Relaxed point defects in CdMg7Cu8P8 (P-4m2)

Each is one defect in a periodic cell, named by the atoms that it adds and removes. Nearby atoms may have rearranged, and its site needn't be the most stable one. Unless it was free, the lattice is the bulk crystal's, which may come from another functional.

P in place of one Mg atom (Cd2Cu16Mg13P17, charge +2, atomic moments summing to 0.7 μB), relaxed in r2SCAN:
48
Lattice="0 8.3478 -5.6476 8.3478 0 -5.6476 -8.3478 0 -5.6476" pbc="T T T"
P -2.133 8.298 -15.342
P 2.078 8.318 -15.324
Cu 2.003 6.191 -14.045
P -0.077 5.974 -12.805
Cd 0.036 8.285 -11.472
P -0.17 4.169 -11.398
Mg -6.275 6.283 -11.258
Mg -2.129 6.323 -11.256
Mg 1.994 2.272 -11.203
Mg 2.016 6.079 -11.194
Mg 4.134 8.288 -11.227
P -6.229 4.159 -9.832
P -2.033 4.162 -9.819
P 6.349 4.161 -9.813
P 2.091 8.345 -9.684
P 2.441 4.161 -9.541
Cu 0.193 4.364 -8.893
Cu -0.042 0.527 -8.845
Cu -0.028 7.878 -8.797
Cu -2.131 2.148 -8.502
Cu 2.097 2.093 -8.469
Cu -2.083 6.177 -8.499
Cu 2.121 6.252 -8.46
Cu -4.184 0.012 -8.369
Cu 4.128 0.031 -8.373
Cu -6.347 2.122 -8.395
Cu 6.221 2.087 -8.44
Cu 4.478 4.181 -8.378
Cu 6.249 6.225 -8.441
Cu -4.432 4.171 -8.324
P -0.001 2.133 -7.21
P 8.266 2.346 -7.199
P -4.195 6.244 -7.15
P 0.011 6.205 -7.207
P -4.203 2.105 -7.139
P 4.185 2.061 -7.091
P 4.181 6.29 -7.098
Mg 0.023 4.16 -5.764
Mg -4.229 0.053 -5.572
Mg -2.042 2.035 -5.643
Mg 2.067 2.04 -5.622
Mg 6.239 2.009 -5.611
Mg -4.064 4.174 -5.62
Mg 4.162 4.17 -5.649
Mg -2.043 6.289 -5.646
P -2.14 0.009 -4.044
Cu 0.091 4.194 -3.093
Cd 0.049 0.065 -0.196

P in place of one Cu atom (Cd2Cu15Mg14P17, charge +2), relaxed in r2SCAN:
48
Lattice="0 8.3478 -5.6476 8.3478 0 -5.6476 -8.3478 0 -5.6476" pbc="T T T"
P -2.123 8.337 -15.321
P 2.128 8.338 -15.325
P -0.003 6.233 -12.934
Mg -2.055 2.096 -11.298
Mg 2.051 2.095 -11.298
Mg 0 4.162 -11.32
Mg -2.103 6.289 -11.303
Mg 2.102 6.29 -11.303
Mg -4.161 8.345 -11.281
P -6.26 4.143 -9.81
P 6.263 4.143 -9.81
P -2.087 4.194 -9.807
P 2.09 4.194 -9.809
P -2.15 8.34 -9.725
P 2.153 8.34 -9.723
Cu 0.006 4.193 -8.564
P 0.004 0.004 -8.479
Cu -2.192 2.158 -8.48
Cu 2.182 2.167 -8.48
Cu -4.17 4.181 -8.477
Cu 4.173 4.181 -8.477
Cu -6.19 6.153 -8.471
Cu -2.086 6.25 -8.476
Cu 2.082 6.245 -8.475
Cu 6.184 6.165 -8.475
Cu -4.188 0.019 -8.385
Cu 4.195 0.021 -8.386
P -0.003 2.127 -7.273
P -0.001 6.199 -7.228
P -4.202 2.092 -7.144
P 4.198 2.094 -7.145
P -4.149 6.266 -7.149
P 4.147 6.266 -7.149
Mg -2.096 2.05 -5.659
Mg 2.094 2.053 -5.659
Mg -4.173 4.177 -5.654
Mg 0.001 4.186 -5.674
Mg 4.173 4.177 -5.653
Mg -2.057 6.246 -5.651
Mg 4.161 -0.001 -5.634
Mg 2.058 6.249 -5.648
Cd 0.001 0.007 -5.54
Cu 0.004 4.173 -2.925
Cu 0.005 0.012 -2.83
Cu -2.094 2.077 -2.833
Cu 2.089 2.075 -2.832
P -0.002 2.158 -1.587
Cd 0.004 0.005 -0.119

P in place of one Cu atom (Cd2Cu15Mg14P17, charge +1, atomic moments summing to 0.6 μB), loosely relaxed in r2SCAN:
48
Lattice="0 8.3478 -5.6476 8.3478 0 -5.6476 -8.3478 0 -5.6476" pbc="T T T"
P -0.046 7.767 -14.242
P 0.002 5.966 -12.968
Mg -2.082 2.077 -11.274
Mg 2.086 2.075 -11.274
Mg 0.003 4.075 -11.257
Mg -4.18 4.198 -11.293
Mg 4.186 4.195 -11.291
Mg -6.287 6.319 -11.272
Mg -2.067 6.286 -11.302
Mg 2.072 6.284 -11.302
Mg 6.289 6.318 -11.273
P -6.245 4.17 -9.79
P -2.096 4.21 -9.806
P 2.102 4.207 -9.803
P 6.258 4.17 -9.789
P -2.239 0.03 -9.621
P 2.238 0.029 -9.635
Cu 0.007 4.302 -8.552
Cu 2.085 2.135 -8.467
Cu -2.097 2.161 -8.462
Cu -4.159 4.206 -8.463
Cu 4.176 4.219 -8.465
Cu -6.068 6.189 -8.497
Cu 6.068 6.185 -8.495
Cu -2.08 6.265 -8.477
Cu 2.056 6.265 -8.477
Cu -4.297 0.046 -8.394
Cu 4.303 0.049 -8.397
P 0.001 2.286 -7.243
P -0.004 6.28 -7.204
P -4.2 2.124 -7.145
P 4.198 2.125 -7.144
P -4.132 6.287 -7.122
P 4.132 6.287 -7.124
Cd 0.002 0.059 -5.812
Mg -2.043 2.11 -5.675
Mg 2.047 2.112 -5.675
Mg 0.005 4.246 -5.665
Mg -4.115 0.024 -5.628
Mg 4.119 0.022 -5.632
P -2.064 0.005 -4.129
P 2.073 0.004 -4.131
Cu 0.013 0.043 -2.876
Cu 0.008 3.985 -2.916
Cu -2.077 2.034 -2.827
Cu 2.052 2.033 -2.829
P -0.003 2.094 -1.537
Cd 0.005 0.02 -0.026

Mg in place of one P atom (Cd2Cu16Mg15P15, charge +1), loosely relaxed in r2SCAN:
48
Lattice="0 8.3478 -5.6476 8.3478 0 -5.6476 -8.3478 0 -5.6476" pbc="T T T"
Mg 1.683 8.161 -14.467
Cu -0.927 8.344 -13.654
P 0.064 6.291 -12.964
Mg 0.048 4.222 -11.398
Mg -1.966 2.109 -11.309
Mg -4.116 4.246 -11.285
Mg -2.055 6.364 -11.342
Mg 2.039 2.039 -11.187
Mg 2.119 6.363 -11.24
Cd -8.12 8.247 -11.244
Mg -4.323 8.338 -11.082
P -2.046 4.21 -9.851
P 6.237 4.153 -9.867
P 6.233 8.325 -9.923
P 2.102 4.237 -9.81
P -2.12 8.339 -9.699
Cu -0.009 4.069 -8.618
Cu 4.18 0.36 -8.485
Cu -6.221 2.213 -8.478
Cu -2.147 2.225 -8.468
Cu 2.451 2.29 -8.521
Cu -4.055 4.086 -8.479
Cu 4.169 4.315 -8.491
Cu 6.204 6.138 -8.505
Cu -2.179 6.216 -8.523
Cu 2.07 6.341 -8.514
Cu 0.111 8.315 -8.379
Cu -3.772 0.03 -8.246
Cu -6.21 5.504 -8.158
P 0.081 2.028 -7.334
P -0.075 6.126 -7.341
P -4.242 6.345 -7.256
P -4.217 2.067 -7.122
P 4.316 2.238 -7.103
P 4.144 6.339 -7.116
Mg -0.062 4.109 -5.791
Mg 1.949 6.193 -5.781
Mg 4.2 0.067 -5.701
Mg -2.119 1.998 -5.679
Mg 2.145 2.071 -5.74
Mg -4.197 4.184 -5.703
Mg -2.065 6.255 -5.75
Cd 0.071 0.061 -5.463
P 2.053 4.131 -4.284
P 2.239 0.077 -4.051
Cu -0.095 4.126 -2.948
Cu -1.984 2.063 -2.849
P 0.066 2.131 -1.567

Mg in place of one P atom (Cd2Cu16Mg15P15, charge +3), loosely relaxed in r2SCAN:
48
Lattice="0 8.3478 -5.6476 8.3478 0 -5.6476 -8.3478 0 -5.6476" pbc="T T T"
Cu -4.092 8.345 -14.05
Cu -0.684 8.337 -13.841
P 0.036 6.262 -13.006
Mg -0.017 4.179 -11.436
Mg -2.077 6.27 -11.385
Mg 2.068 2.125 -11.325
Mg 2.063 6.324 -11.284
Mg 4.129 8.344 -11.267
Cd 0.069 8.344 -11.23
Cd 0.231 0.006 -11.079
P -2.081 4.169 -9.868
P 2.097 4.236 -9.92
P 6.266 4.174 -9.868
P 2.157 8.34 -9.664
Cu -0.016 4.306 -8.664
Mg 2.003 0.027 -8.577
Cu -2.201 2.124 -8.573
Cu 4.23 4.243 -8.558
Cu -2.023 6.24 -8.551
Cu 6.17 6.22 -8.556
Cu -6.27 2.114 -8.481
Cu -4.107 4.1 -8.549
Cu 2.082 6.229 -8.475
Cu 0.007 8.342 -8.383
Cu 2.082 2.79 -8.205
Cu -6.256 5.603 -8.229
Cu -3.618 8.342 -8.21
P 4.101 2.031 -7.282
P 0.036 2.073 -7.343
P -4.237 6.309 -7.289
P -4.202 2.074 -7.171
P 0.014 6.255 -7.22
P 4.149 6.273 -7.166
Mg 6.298 2.049 -5.752
Mg -0.012 4.163 -5.79
Mg -2.076 2.076 -5.743
Mg -4.149 4.191 -5.739
Mg 4.194 4.155 -5.737
Mg 2.067 6.224 -5.67
Mg -2.045 6.297 -5.742
Mg -4.187 0 -5.635
Mg 2.062 2.02 -5.623
P 2.096 4.107 -4.259
P -2.092 0 -4.2
P 6.182 -0.001 -4.224
Cu -0.018 4.036 -3.011
Cu -2.001 2.112 -2.922
P 0.015 2.088 -1.576

Mg in place of one P atom (Cd2Cu16Mg15P15, charge -1), loosely relaxed in r2SCAN:
48
Lattice="0 8.3478 -5.6476 8.3478 0 -5.6476 -8.3478 0 -5.6476" pbc="T T T"
Cd 0.167 8.279 -16.715
Mg 1.954 8.018 -14.658
P 0.128 6.3 -13.048
Mg 0.08 4.18 -11.432
Mg -2.01 6.314 -11.393
Mg -4.11 4.244 -11.253
Mg 2.087 6.328 -11.294
Mg 6.257 6.341 -11.323
Mg -1.963 2.013 -11.227
Mg 2.06 1.938 -11.11
Mg -4.259 8.245 -11.141
P -1.997 4.209 -9.87
P 6.24 4.169 -9.872
P 2.11 4.236 -9.809
P -2.084 8.334 -9.779
P 5.903 8.316 -9.711
Cu 0.039 4.298 -8.627
Cu -0.529 0.176 -8.485
Cu 4.308 0.452 -8.524
Cu -2.193 2.131 -8.467
Cu 2.442 2.2 -8.545
Cu 4.233 4.261 -8.486
Cu -2.085 6.229 -8.518
Cu 6.327 6.157 -8.506
Cu 2.082 6.322 -8.534
Cu -3.889 4.128 -8.398
Cu -6.138 5.446 -8.216
P -0.02 2.183 -7.28
P -0.042 6.251 -7.257
P -4.196 6.322 -7.25
P 4.231 6.263 -7.195
P -4.236 2.081 -7.113
P 4.332 2.246 -7.066
Mg 2.073 2.075 -5.804
Mg -0.084 4.193 -5.779
Mg 2.072 6.257 -5.759
Cd -0.007 0.06 -5.703
Mg 4.115 0.07 -5.725
Mg -2.106 2.061 -5.689
Mg -4.213 4.184 -5.681
P 2.038 4.06 -4.315
P 2.067 0.043 -4.171
Cu -0.061 4.059 -2.954
Cu -1.963 2.08 -2.832
Cu 2.093 2.078 -2.849
Cu -0.096 0.03 -2.742
Cu 3.924 0.014 -2.696
P 0.058 2.098 -1.531

Mg in place of one P atom (Cd2Cu16Mg15P15, charge -3), loosely relaxed in r2SCAN:
48
Lattice="0 8.3478 -5.6476 8.3478 0 -5.6476 -8.3478 0 -5.6476" pbc="T T T"
Mg 1.935 8.214 -14.572
P 0.049 6.243 -12.946
Mg -0.017 4.199 -11.43
Mg -2.08 6.309 -11.376
Mg 2.049 6.26 -11.355
Mg 4.163 4.219 -11.305
Mg 6.314 6.411 -11.266
Mg -1.869 1.874 -11.174
Mg -4.142 4.169 -11.164
Mg -6.275 6.172 -11.177
Cd -7.919 8.305 -11.098
P -1.997 4.213 -9.861
P 6.236 4.193 -9.877
P 2.003 8.284 -9.866
P 2.103 4.181 -9.824
P -2.128 8.342 -9.825
P 5.786 8.289 -9.597
Cu 3.235 2.118 -9.052
Cu -0.552 0.218 -8.605
Cu 0.057 4.334 -8.618
Cu -6.021 5.699 -8.554
Cu -2.245 2.162 -8.504
Cu 2.13 6.188 -8.493
Cu 6.32 6.199 -8.49
Cu -2.001 6.283 -8.482
Cu 4.369 4.313 -8.391
Cu 4.429 0.089 -8.282
Cu -3.769 4.265 -8.331
P -0.145 2.185 -7.291
P -4.243 2.178 -7.216
P -4.152 6.302 -7.175
P 0.008 6.269 -7.198
P 4.138 6.26 -7.09
P 4.383 2.187 -7.004
Mg 2.039 2.062 -6.009
Mg -0.101 4.162 -5.772
Cd -0.044 0.047 -5.739
Mg -6.312 2.09 -5.719
Mg -2.181 2.053 -5.714
Mg 4.068 0.039 -5.628
Mg -4.465 0.025 -5.358
P 1.986 3.887 -4.289
Cu -0.061 4.211 -2.967
Cu 1.993 1.873 -2.929
Cu -2.077 2.134 -2.883
Cu 3.82 0.004 -2.622
Cu -0.35 0.06 -2.57
P -0.024 2.198 -1.639

Mg in place of one P atom (Cd2Cu16Mg15P15, charge -2, atomic moments summing to 0.4 μB), relaxed in r2SCAN:
48
Lattice="0 8.3478 -5.6476 8.3478 0 -5.6476 -8.3478 0 -5.6476" pbc="T T T"
Cd 0.156 8.318 -16.683
Mg 1.903 8.274 -14.628
P 0.064 6.285 -12.974
Mg -0.001 4.232 -11.432
Mg -2.068 6.336 -11.377
Mg -1.952 2.027 -11.265
Mg 1.961 2.022 -11.329
Mg 2.082 6.273 -11.347
Mg -4.162 4.219 -11.222
Mg -6.328 6.247 -11.164
P -2.025 4.215 -9.866
P 6.224 4.179 -9.872
P 2.089 4.186 -9.835
P -2.076 8.338 -9.782
P 2.107 8.273 -9.807
P 5.986 8.311 -9.752
Cu 3.255 2.12 -9.09
Cu 0.032 4.272 -8.61
Cu -6.06 5.769 -8.552
Cu -2.27 2.103 -8.51
Cu 4.242 4.387 -8.47
Cu 2.113 6.174 -8.465
Cu 6.231 6.186 -8.487
Cu -2.009 6.262 -8.502
Cu -3.885 4.21 -8.396
Cu -4.326 0.049 -8.303
Cu -0.618 0.058 -8.283
Cu 4.418 0.056 -8.321
P -0.115 2.156 -7.287
P -4.251 2.138 -7.185
P 0.003 6.243 -7.205
P -4.158 6.286 -7.191
P 4.134 6.318 -7.092
P 4.327 2.195 -7.046
Mg 2.057 2.062 -5.927
Mg 4.115 0.035 -5.656
Mg -2.154 2.039 -5.712
Mg -0.064 4.149 -5.748
Mg -4.207 4.18 -5.682
Mg -2.074 6.302 -5.684
Cd 0.022 0.053 -5.614
Mg -4.377 0.045 -5.351
P 2.026 3.916 -4.249
Cu -0.075 4.238 -2.952
Cu 2.021 1.874 -2.889
Cu -2.073 2.092 -2.893
Cu -0.109 0.051 -2.647
P -0.036 2.216 -1.645

Mg in place of one Cu atom (Cd2Cu15Mg15P16, charge +1), loosely relaxed in r2SCAN:
48
Lattice="0 8.3478 -5.6476 8.3478 0 -5.6476 -8.3478 0 -5.6476" pbc="T T T"
P -2.15 8.339 -15.408
P 2.153 8.34 -15.404
P -0.002 6.197 -12.838
Mg 0.001 4.162 -11.307
Mg -2.089 6.272 -11.285
Mg 2.088 6.273 -11.285
Mg -4.162 8.347 -11.288
P -6.252 4.165 -9.805
P -2.093 4.167 -9.802
P 2.098 4.168 -9.804
P 6.255 4.166 -9.805
P -2.151 8.338 -9.719
P 2.159 8.338 -9.719
Cu 0.005 4.199 -8.579
Mg 0.002 0.002 -8.479
Cu -2.145 2.118 -8.482
Cu 2.132 2.125 -8.478
Cu -4.172 4.186 -8.477
Cu 4.176 4.186 -8.478
Cu -6.23 6.195 -8.473
Cu -2.098 6.238 -8.477
Cu 2.088 6.235 -8.476
Cu 6.224 6.208 -8.476
Cu -4.182 0.023 -8.371
Cu 4.198 0.024 -8.372
P 4.174 2.103 -7.151
P -0.002 2.151 -7.202
P -0.003 6.2 -7.234
P -4.176 6.26 -7.155
P 4.172 6.26 -7.154
P -4.179 2.101 -7.149
Mg -6.278 2.082 -5.666
Mg 6.276 2.084 -5.668
Mg -4.173 4.176 -5.654
Mg 0.001 4.183 -5.669
Mg 4.173 4.176 -5.654
Mg -2.073 6.259 -5.668
Mg 2.072 6.262 -5.666
Mg 4.162 0.001 -5.644
Mg -2.083 2.066 -5.643
Mg 2.082 2.068 -5.642
Cd 0.004 0.003 -5.541
Cu 0.001 4.177 -2.938
Cu 0.009 0.019 -2.829
Cu -2.098 2.081 -2.832
Cu 2.093 2.076 -2.831
P -0.002 2.165 -1.589
Cd 0.002 0.007 -0.118

Cu in place of one P atom (Cd2Cu17Mg14P15, charge +2), relaxed in r2SCAN:
48
Lattice="0 8.3478 -5.6476 8.3478 0 -5.6476 -8.3478 0 -5.6476" pbc="T T T"
P -2.195 8.341 -15.415
Cu -0.346 8.342 -14.018
P 0.02 6.224 -12.981
Mg -0.001 4.177 -11.386
Mg -2.076 6.279 -11.337
Mg 2.072 6.307 -11.338
Cd 0.033 8.346 -11.309
Mg 4.149 8.346 -11.316
Mg 2.068 2.089 -11.238
Mg -6.278 6.26 -11.24
Cd 0.111 0.004 -11.147
P -6.248 4.109 -9.833
P -2.078 4.17 -9.842
P 2.098 4.245 -9.841
P 6.265 4.17 -9.84
P -2.08 8.341 -9.753
P 2.143 8.345 -9.718
Cu 2.098 0.006 -9.354
Cu 0.005 4.277 -8.612
Cu -2.189 2.083 -8.503
Cu -4.14 4.102 -8.504
Cu 4.19 4.243 -8.508
Cu -2.031 6.241 -8.495
Cu 6.189 6.242 -8.498
Cu 2.084 6.285 -8.466
Cu -4.204 0.006 -8.371
Cu 2.106 2.462 -8.373
Cu -6.231 5.925 -8.392
Cu -3.936 8.34 -8.361
P 0.008 2.117 -7.323
P 4.158 2.068 -7.256
P -4.188 6.274 -7.258
P 0.025 6.258 -7.187
P -4.205 2.067 -7.125
P 4.147 6.287 -7.124
Mg 2.068 2.038 -5.684
Mg -2.076 2.065 -5.687
Mg 6.296 2.057 -5.684
Mg -4.164 4.178 -5.692
Mg -0.002 4.169 -5.739
Mg 4.185 4.168 -5.694
Mg -2.051 6.288 -5.683
Mg -4.191 0 -5.552
Cu -0.001 4.067 -2.964
Cu -2.014 2.081 -2.85
Cu 0.044 0.008 -2.768
Cu 2.083 2.072 -2.823
P 0.027 2.097 -1.542

Cu in place of one P atom (Cd2Cu17Mg14P15, charge -2), loosely relaxed in r2SCAN:
48
Lattice="0 8.3478 -5.6476 8.3478 0 -5.6476 -8.3478 0 -5.6476" pbc="T T T"
P -2.198 8.336 -15.367
Cu 2.064 8.292 -15.22
Cu 4.096 8.197 -14.029
Cu -4.24 8.309 -14.003
P 0.143 6.315 -13.022
Mg 0.045 4.212 -11.407
Mg 2.119 6.292 -11.365
Mg -6.26 6.317 -11.265
Mg -2.036 6.298 -11.347
Mg 2.007 1.984 -11.18
Mg -4.267 8.24 -11.099
P -2.055 4.169 -9.86
P -6.231 4.091 -9.818
P 2.092 4.221 -9.811
P 6.251 4.162 -9.819
P 2.141 8.339 -9.781
P -2.086 8.32 -9.72
Cu 0.011 4.233 -8.598
Cu -0.153 0.332 -8.51
Cu -2.196 2.086 -8.458
Cu 1.845 2.102 -8.531
Cu -4.111 4.08 -8.463
Cu 4.209 4.158 -8.468
Cu -5.899 6.088 -8.53
Cu -2.035 6.213 -8.504
Cu 6.307 6.165 -8.452
Cu 2.149 6.28 -8.496
P 4.186 2.067 -7.172
P -0.089 2.241 -7.155
P 0.021 6.205 -7.245
P 4.226 6.224 -7.17
P -4.227 2.026 -7.08
P -4.052 6.2 -7.093
Cd -0.001 0.011 -5.697
Mg 6.321 2.049 -5.665
Mg 2.075 2.057 -5.728
Mg 4.201 4.147 -5.674
Mg -0.004 4.205 -5.66
Cd -8.187 0.017 -5.585
Mg 4.194 0.014 -5.643
Mg -2.103 2.046 -5.618
Mg -4.177 4.146 -5.633
Mg -2.004 6.295 -5.625
Cu -0.043 4.205 -2.913
Cu 0.018 0.043 -2.808
Cu 2.082 2.019 -2.833
Cu -2.09 2.081 -2.827
P -0.007 2.188 -1.608

Cu in place of one P atom (Cd2Cu17Mg14P15, charge -4), loosely relaxed in r2SCAN:
48
Lattice="0 8.3478 -5.6476 8.3478 0 -5.6476 -8.3478 0 -5.6476" pbc="T T T"
Cd 0.172 8.327 -16.757
P -2.321 8.331 -15.325
Cu 2.096 8.285 -15.212
P 0.005 6.228 -12.915
Mg 0.018 4.193 -11.391
Mg 2.075 6.294 -11.406
Mg -2.001 2.015 -11.281
Mg -4.167 4.179 -11.285
Mg -2.061 6.279 -11.336
Mg 6.305 6.322 -11.295
Mg 2.068 1.951 -11.154
Mg -6.27 6.352 -11.18
Mg -4.3 8.336 -11.103
P -2.062 4.166 -9.855
P 6.249 4.169 -9.857
P 2.103 4.267 -9.848
P 2.095 8.317 -9.843
P -2.079 8.331 -9.747
Cu 0.009 4.245 -8.6
Cu -0.146 0.112 -8.472
Cu -2.098 2.123 -8.475
Cu 2.179 2.092 -8.503
Cu -4.088 4.188 -8.469
Cu 4.21 4.205 -8.479
Cu -6.201 6.08 -8.54
Cu -2.055 6.184 -8.491
Cu 6.247 6.169 -8.475
Cu 2.106 6.294 -8.49
Cu 4.15 0.137 -8.4
P -4.17 2.115 -7.16
P 0.003 2.199 -7.242
P 0.003 6.206 -7.235
P -4.125 6.285 -7.171
P 4.246 2.147 -7.117
P 4.18 6.251 -7.149
Cd -0.031 0.018 -5.714
Mg 4.164 0.016 -5.666
Mg -2.082 2.066 -5.685
Mg 2.074 2.053 -5.735
Mg -4.179 4.196 -5.691
Mg 0.004 4.183 -5.698
P 2.097 4.022 -4.164
Cu -0.034 4.178 -2.932
Cu 2.099 1.931 -2.828
Cu -2.067 2.08 -2.845
Cu 0.018 0.021 -2.742
Cu 3.999 0.002 -2.71
P 0.005 2.18 -1.606

Cu in place of one P atom (Cd2Cu17Mg14P15, charge +1, atomic moments summing to 0.5 μB), relaxed in r2SCAN:
48
Lattice="0 8.3478 -5.6476 8.3478 0 -5.6476 -8.3478 0 -5.6476" pbc="T T T"
Cd 0.108 8.347 -16.807
P -2.213 8.341 -15.439
Cu -0.384 8.337 -14.013
P 0.037 6.232 -12.98
Mg 0.006 4.18 -11.394
Mg -2.065 6.298 -11.332
Mg 2.087 6.303 -11.336
Cd 0.038 8.346 -11.289
Mg 2.042 2.05 -11.239
Mg -6.311 6.297 -11.246
P -6.25 4.127 -9.834
P -2.074 4.171 -9.848
P 2.098 4.227 -9.84
P 6.269 4.168 -9.847
P -2.066 8.34 -9.731
Cu 2.07 0.009 -9.413
Cu 0.003 4.255 -8.612
Cu -2.188 2.081 -8.501
Cu -4.137 4.099 -8.495
Cu 4.193 4.25 -8.5
Cu -2.056 6.238 -8.504
Cu 2.088 6.284 -8.471
Cu 6.188 6.251 -8.496
Cu -4.177 0.006 -8.352
Cu 2.155 2.42 -8.381
Cu -6.193 5.958 -8.393
P 0.029 2.105 -7.323
P 4.19 2.097 -7.21
P 0.008 6.227 -7.218
P -4.164 6.259 -7.22
P -4.203 2.061 -7.11
P 4.147 6.295 -7.108
Mg 4.161 0.001 -5.683
Mg -2.067 2.045 -5.682
Mg 2.086 2.046 -5.683
Mg 6.298 2.062 -5.686
Mg -4.163 4.17 -5.683
Mg 0.004 4.164 -5.749
Mg 4.186 4.18 -5.681
Mg -2.051 6.282 -5.687
Mg -4.196 0.001 -5.49
P 2.164 0 -4.079
Cu -0.002 4.078 -2.962
Cu -2.038 2.082 -2.857
Cu -4.071 0.005 -2.766
Cu 0.058 0.001 -2.767
Cu 2.089 2.077 -2.826
P 0.015 2.119 -1.565

Cu in place of one P atom (Cd2Cu17Mg14P15, charge -1, atomic moments summing to 0.5 μB), relaxed in r2SCAN:
48
Lattice="0 8.3478 -5.6476 8.3478 0 -5.6476 -8.3478 0 -5.6476" pbc="T T T"
Cu -4.203 8.319 -13.991
P 0.118 6.293 -13.031
Mg 0.019 4.212 -11.417
Mg 2.122 6.283 -11.392
Mg -2.056 6.307 -11.341
Cd 0.024 8.335 -11.294
Mg 4.184 8.337 -11.335
Cd 0.126 0.05 -11.173
Mg 1.993 2.031 -11.209
Mg -6.286 6.315 -11.223
Mg -4.248 8.285 -11.09
P -2.067 4.171 -9.861
P -2.218 0.001 -9.767
P -6.244 4.093 -9.808
P 2.083 4.242 -9.84
P 6.263 4.156 -9.829
P 2.169 8.323 -9.77
P -2.067 8.329 -9.712
Cu 2.057 0.002 -9.505
Cu 0.004 4.258 -8.599
Cu -5.869 6.112 -8.563
Cu -2.196 2.081 -8.484
Cu 6.233 2.101 -8.489
Cu 2.014 2.285 -8.459
Cu -4.127 4.063 -8.473
Cu 4.192 4.193 -8.476
Cu -2.013 6.23 -8.5
Cu 6.252 6.209 -8.465
Cu 2.131 6.274 -8.479
Cu -0.293 0.126 -8.396
Cu -4.183 8.134 -8.438
P 4.153 2.059 -7.213
P -0.033 2.173 -7.23
P 0.038 6.221 -7.211
P -4.22 2.022 -7.077
P -4.045 6.171 -7.105
P 4.19 6.248 -7.14
Mg 2.082 2.042 -5.692
Mg 6.29 2.062 -5.696
Mg 0.01 4.172 -5.7
Mg 4.177 4.156 -5.678
Mg -2.074 2.034 -5.648
Mg -4.162 4.133 -5.633
Mg -2.003 6.28 -5.631
Cu -0.046 4.178 -2.932
Cu 0.069 0.024 -2.776
Cu 2.081 2.018 -2.827
P -0.022 2.176 -1.606

Cu in place of one P atom (Cd2Cu17Mg14P15, charge -3, atomic moments summing to 0.5 μB), loosely relaxed in r2SCAN:
48
Lattice="0 8.3478 -5.6476 8.3478 0 -5.6476 -8.3478 0 -5.6476" pbc="T T T"
Cd 0.136 8.338 -16.824
P -2.279 8.342 -15.355
Cu 2.041 8.257 -15.212
Cu -4.292 8.344 -13.991
P 0.122 6.317 -13.033
Mg 0.036 4.231 -11.425
Mg -2.037 6.302 -11.364
Mg 2.105 6.308 -11.392
Mg -2.016 2.051 -11.292
Mg -4.158 4.181 -11.294
Mg 6.317 6.305 -11.285
Mg -6.294 6.313 -11.218
Mg 2.03 1.973 -11.127
Mg -4.301 8.286 -11.072
P -2.05 4.183 -9.865
P 6.239 4.158 -9.839
P 2.089 4.259 -9.846
P 2.115 8.325 -9.808
P -2.087 8.324 -9.739
Cu 0.01 4.239 -8.609
Cu -0.214 0.239 -8.496
Cu -2.165 2.13 -8.467
Cu 2.066 2.055 -8.483
Cu -4.072 4.127 -8.465
Cu 4.169 4.206 -8.48
Cu -5.982 6.047 -8.547
Cu -2.04 6.204 -8.507
Cu 6.286 6.174 -8.468
Cu 2.122 6.271 -8.486
Cu 4.085 0.053 -8.381
P -0.028 2.219 -7.208
P 0.005 6.2 -7.242
P 4.2 6.253 -7.153
P -4.206 2.073 -7.113
P 4.223 2.136 -7.137
P -4.08 6.26 -7.139
Cd -0.013 0.015 -5.7
Mg 4.174 0.029 -5.658
Mg -2.096 2.049 -5.661
Mg 2.079 2.054 -5.721
Mg -4.187 4.176 -5.671
Mg -0.01 4.186 -5.682
P 2.1 4.038 -4.167
Cu -0.047 4.203 -2.921
Cu -0.007 0.032 -2.777
Cu 2.085 1.966 -2.817
Cu -2.08 2.054 -2.834
P 0.002 2.184 -1.595

Cd in place of one P atom (Cd3Cu16Mg14P15, charge +1), loosely relaxed in r2SCAN:
48
Lattice="0 8.3478 -5.6476 8.3478 0 -5.6476 -8.3478 0 -5.6476" pbc="T T T"
Cd 1.988 8.343 -14.79
Cu -0.654 8.338 -13.838
P 0.043 6.259 -12.97
Mg -0.007 4.196 -11.408
Mg 2.003 2.079 -11.335
Mg -4.14 4.198 -11.324
Mg -2.06 6.31 -11.34
Mg 2.11 6.315 -11.301
Cd -8.197 8.336 -11.284
Mg -4.194 8.347 -11.14
P 2.093 4.208 -9.874
P 6.183 8.343 -9.866
P -2.074 4.178 -9.846
P 6.266 4.16 -9.849
P -2.047 8.341 -9.746
Cu -0.019 4.172 -8.621
Cu -6.247 2.123 -8.503
Cu -2.19 2.118 -8.522
Cu -4.112 4.091 -8.499
Cu 4.21 4.26 -8.502
Cu -2.122 6.235 -8.523
Cu 6.183 6.22 -8.514
Cu 2.085 6.255 -8.506
Cu -4.044 0.007 -8.368
Cu 0.068 8.341 -8.446
Cu 2.184 2.573 -8.288
Cu -6.186 5.74 -8.261
P 0.044 2.082 -7.316
P -0.033 6.174 -7.296
P 4.213 2.135 -7.162
P -4.157 6.241 -7.18
P -4.207 2.048 -7.118
P 4.144 6.31 -7.118
Mg -0.018 4.148 -5.765
Mg 4.171 0.008 -5.682
Mg -2.067 2.034 -5.691
Mg 2.113 2.044 -5.662
Mg 6.314 2.088 -5.704
Mg -4.147 4.16 -5.683
Mg -2.045 6.26 -5.708
Mg 1.988 6.259 -5.72
Cd 0.087 0.005 -5.58
P 2.086 4.148 -4.234
P 2.205 0.007 -4.053
Cu -0.033 4.149 -2.968
Cu -2.083 2.09 -2.875
Cu -3.944 0.031 -2.722
P -0.007 2.16 -1.63
